Relaxed point defects in Zr3Ni6Al2 (Im-3m)

Each is one defect in a periodic cell, named by the atoms that it adds and removes. Nearby atoms may have rearranged, and its site needn't be the most stable one. Unless it was free, the lattice is the bulk crystal's, which may come from another functional.

One Zr vacancy (Al16Ni48Zr23), relaxed in r2SCAN:
87
Lattice="-8.5422 -8.5422 0 -8.5422 0 8.5422 17.0843 17.0843 -17.0843" pbc="T T T"
Zr 12.814 12.826 -15.199
Al 14.946 14.946 -14.946
Zr 8.523 8.542 -14.684
Ni 8.556 11.441 -14.185
Ni 7.195 9.891 -12.812
Zr 10.417 12.813 -12.813
Zr 12.814 15.199 -12.826
Ni 2.955 8.542 -11.489
Ni 5.607 8.542 -11.468
Ni 8.538 11.455 -11.455
Ni 8.556 14.185 -11.441
Zr 8.532 8.542 -10.932
Al 2.163 6.415 -10.669
Al 6.377 6.412 -10.672
Al 6.377 10.672 -10.672
Al 10.674 10.68 -10.68
Ni 1.354 4.28 -9.893
Ni 4.244 7.211 -9.873
Ni 4.244 9.873 -9.873
Ni 7.195 12.812 -9.891
Ni 2.915 2.915 -8.542
Ni 2.955 5.595 -8.542
Ni 5.607 5.617 -8.542
Zr 6.126 8.542 -8.542
Zr 8.532 10.932 -8.542
Ni 2.955 11.489 -8.542
Ni 5.607 11.468 -8.542
Zr 8.523 14.684 -8.542
Ni -1.347 4.27 -7.194
Ni 1.354 4.28 -7.191
Ni 4.244 7.211 -7.211
Ni 4.244 9.873 -7.211
Al 2.132 2.138 -6.404
Al 2.163 6.415 -6.415
Al 6.377 6.412 -6.412
Al 2.163 10.669 -6.415
Al 6.377 10.672 -6.412
Zr -0.01 0 -6.152
Ni -0.004 2.913 -5.629
Ni 0.014 5.643 -5.643
Ni 2.955 8.542 -5.595
Ni 5.607 8.542 -5.617
Zr -4.27 -1.886 -4.259
Ni -1.347 1.349 -4.272
Zr -4.27 1.886 -4.259
Zr -1.869 4.271 -4.271
Zr 1.875 4.271 -4.271
Ni -1.347 7.194 -4.27
Ni 1.354 7.191 -4.28
Ni 1.354 9.893 -4.28
Ni -2.913 0 -2.914
Ni 0.014 2.899 -2.899
Ni -0.004 5.629 -2.913
Ni 2.915 8.542 -2.915
Zr -0.02 0 -2.4
Al -2.138 -2.138 -2.138
Al -2.138 2.138 -2.138
Al 2.132 6.404 -2.138
Zr -4.27 -4.259 -1.886
Zr -4.27 4.259 -1.886
Ni -7.188 -4.28 -1.351
Ni -4.275 -1.351 -1.351
Ni -4.275 1.351 -1.351
Ni -1.347 4.272 -1.349
Ni -5.627 -2.915 0
Zr -6.159 0 0
Zr -2.378 0 0
Zr -0.02 2.4 0
Ni -2.913 2.914 0
Zr -0.01 6.152 0
Ni -9.889 -4.27 1.349
Ni -7.188 -4.28 1.351
Ni -4.275 -1.351 1.351
Ni -4.275 1.351 1.351
Zr -4.27 4.259 1.886
Al -6.411 -2.138 2.138
Al -2.138 2.138 2.138
Ni -11.455 -8.542 2.914
Ni -8.546 -2.913 2.913
Ni -5.627 0 2.915
Zr -10.411 -4.271 4.271
Ni -7.188 -1.351 4.28
Ni -9.889 -1.349 4.27
Ni -7.188 1.351 4.28
Zr -4.27 1.886 4.259
Al -14.921 -6.415 6.415
Ni -11.455 -2.914 8.542

One Ni vacancy (Al16Ni47Zr24), relaxed in r2SCAN:
87
Lattice="-8.5422 -8.5422 0 -8.5422 0 8.5422 17.0843 17.0843 -17.0843" pbc="T T T"
Zr 12.782 12.807 -15.199
Al 10.591 10.686 -14.94
Al 14.935 14.936 -14.942
Ni 5.647 8.549 -14.165
Zr 10.315 12.77 -12.857
Ni 7.218 9.88 -12.805
Ni 9.867 9.88 -12.805
Zr 12.805 15.196 -12.814
Ni 2.925 8.543 -11.459
Ni 5.615 8.536 -11.455
Ni 8.542 11.433 -11.381
Zr 8.542 8.547 -10.923
Al 6.399 6.408 -10.677
Al 6.398 10.674 -10.675
Al 10.671 14.945 -10.682
Zr 4.263 4.27 -10.43
Ni 1.36 4.268 -9.881
Ni 4.262 7.191 -9.893
Ni 4.266 9.897 -9.889
Ni 7.182 12.81 -9.881
Zr 0 2.388 -8.523
Ni 2.925 5.625 -8.541
Ni 5.615 5.629 -8.548
Zr 0 6.15 -8.539
Zr 6.14 8.548 -8.536
Zr 2.367 8.561 -8.523
Ni 5.611 11.462 -8.535
Ni 1.361 4.269 -7.188
Ni 4.266 7.196 -7.188
Ni 4.251 9.905 -7.179
Ni 7.181 12.811 -7.188
Al 2.149 6.394 -6.4
Al 6.398 6.409 -6.41
Al 6.394 10.683 -6.402
Zr 0 0.02 -6.154
Zr 0 8.483 -6.131
Ni 0 2.916 -5.626
Ni 0 5.615 -5.625
Ni 2.896 8.549 -5.623
Ni 5.611 8.549 -5.622
Zr -4.263 -1.888 -4.272
Ni -1.36 -1.339 -4.274
Ni -1.361 1.354 -4.273
Zr -1.886 4.268 -4.274
Zr 1.886 4.268 -4.274
Ni -1.363 7.175 -4.263
Ni 1.363 7.175 -4.263
Zr 4.24 10.428 -4.277
Ni -5.615 -0.006 -2.913
Ni -2.925 0.001 -2.917
Ni 0 2.917 -2.927
Ni 0 5.626 -2.916
Zr 0 0.003 -2.392
Al -6.399 -2.135 -2.135
Al -6.398 2.132 -2.133
Al -2.149 2.142 -2.148
Ni -4.262 -1.351 -1.351
Ni -1.363 4.279 -1.367
Ni 1.363 4.279 -1.367
Ni -4.266 1.354 -1.346
Zr 0 2.411 -0.059
Ni -5.647 -5.623 0.007
Ni -5.615 -2.913 -0.006
Ni -2.925 -2.917 0.001
Zr -8.542 -2.381 0.005
Zr -6.14 0.006 0.006
Zr -2.367 0.019 0.019
Ni -5.611 2.92 0.007
Ni -2.896 2.919 0.007
Ni -9.867 -4.263 1.338
Ni -7.218 -4.263 1.338
Ni -4.266 -1.346 1.354
Ni -4.251 1.363 1.363
Zr -4.24 4.265 1.886
Al -10.591 -6.398 2.144
Al -6.398 -2.133 2.132
Al -6.394 2.14 2.14
Ni -8.542 -2.839 2.89
Ni -5.611 0.007 2.92
Zr -10.315 -4.314 4.228
Zr -12.782 -6.656 4.265
Ni -7.182 -1.339 4.268
Ni -7.181 1.354 4.269
Ni -8.542 -2.924 5.618
Al -10.671 -2.139 6.403
Al -6.393 2.142 6.394
Zr -12.805 -4.272 6.654

One Al vacancy (Al15Ni48Zr24), relaxed in r2SCAN:
87
Lattice="-8.5422 -8.5422 0 -8.5422 0 8.5422 17.0843 17.0843 -17.0843" pbc="T T T"
Ni 11.423 11.423 -17.023
Zr 12.808 12.808 -15.227
Al 14.949 14.949 -14.949
Zr 8.547 8.547 -14.67
Ni 8.604 11.423 -14.203
Ni 9.932 9.932 -12.875
Ni 7.192 7.192 -12.815
Ni 7.192 9.892 -12.817
Zr 10.399 12.808 -12.818
Zr 12.809 15.196 -12.817
Ni 5.623 8.542 -11.462
Ni 8.546 11.463 -11.463
Zr 8.563 8.563 -10.963
Al 6.41 6.41 -10.674
Al 6.407 10.678 -10.678
Al 10.677 10.677 -10.69
Al 10.678 14.949 -10.678
Zr 4.267 4.267 -10.431
Ni 4.269 7.192 -9.893
Ni 4.267 9.892 -9.892
Ni 7.19 12.813 -9.894
Ni 9.897 12.813 -9.897
Ni 2.916 2.916 -8.543
Ni 2.916 5.626 -8.542
Ni 5.623 5.623 -8.542
Zr 0.004 6.16 -8.538
Zr 2.414 8.547 -8.537
Zr 6.121 8.563 -8.521
Zr 8.54 10.932 -8.544
Ni 5.621 11.463 -8.538
Ni 1.355 4.272 -7.187
Ni 4.267 7.192 -7.192
Ni 4.209 9.932 -7.152
Ni 7.187 12.813 -7.187
Zr 4.273 4.273 -6.661
Al 2.136 2.136 -6.407
Al 2.137 6.419 -6.406
Al 6.407 6.407 -6.407
Al 6.394 10.677 -6.408
Zr -0.002 -0.002 -6.152
Ni 2.881 8.604 -5.661
Ni 0 2.916 -5.626
Ni 0 5.626 -5.626
Ni 5.621 8.546 -5.621
Ni -1.352 -1.352 -4.271
Ni -1.355 1.355 -4.271
Ni 1.355 1.355 -4.271
Zr -1.889 4.267 -4.275
Zr 1.881 4.273 -4.269
Zr 4.25 6.692 -4.292
Ni 1.35 7.192 -4.275
Zr 4.266 10.399 -4.276
Ni -2.92 0.002 -2.92
Ni 0 2.916 -2.916
Ni 0 5.623 -2.919
Ni 2.921 8.546 -2.921
Zr 0.004 0.004 -2.383
Al -6.406 -6.406 -2.123
Al -2.139 -2.139 -2.139
Al -2.136 2.136 -2.136
Al 2.136 6.407 -2.136
Zr -4.292 -4.292 -1.85
Ni -4.271 -1.352 -1.352
Ni -4.271 1.355 -1.355
Ni -1.351 4.269 -1.351
Ni 1.35 4.267 -1.35
Zr -8.537 -6.128 0.005
Ni -5.621 -2.921 0.004
Ni -2.92 -2.92 0.002
Zr -8.521 -2.421 0.021
Zr -6.152 -0.002 -0.002
Zr -2.383 0.004 0.004
Ni -2.916 2.916 0
Ni -7.152 -4.333 1.39
Ni -4.271 -1.355 1.355
Ni -4.271 1.355 1.355
Ni -1.35 4.267 1.35
Al -10.665 -6.406 2.137
Al -6.408 -2.148 2.134
Ni -8.538 -2.921 2.921
Ni -5.626 0 2.916
Ni -2.916 0 2.916
Zr -12.811 -6.661 4.273
Zr -10.392 -4.292 4.25
Ni -7.187 -1.355 4.271
Ni -8.541 -2.92 5.622
Ni -5.626 0 5.626
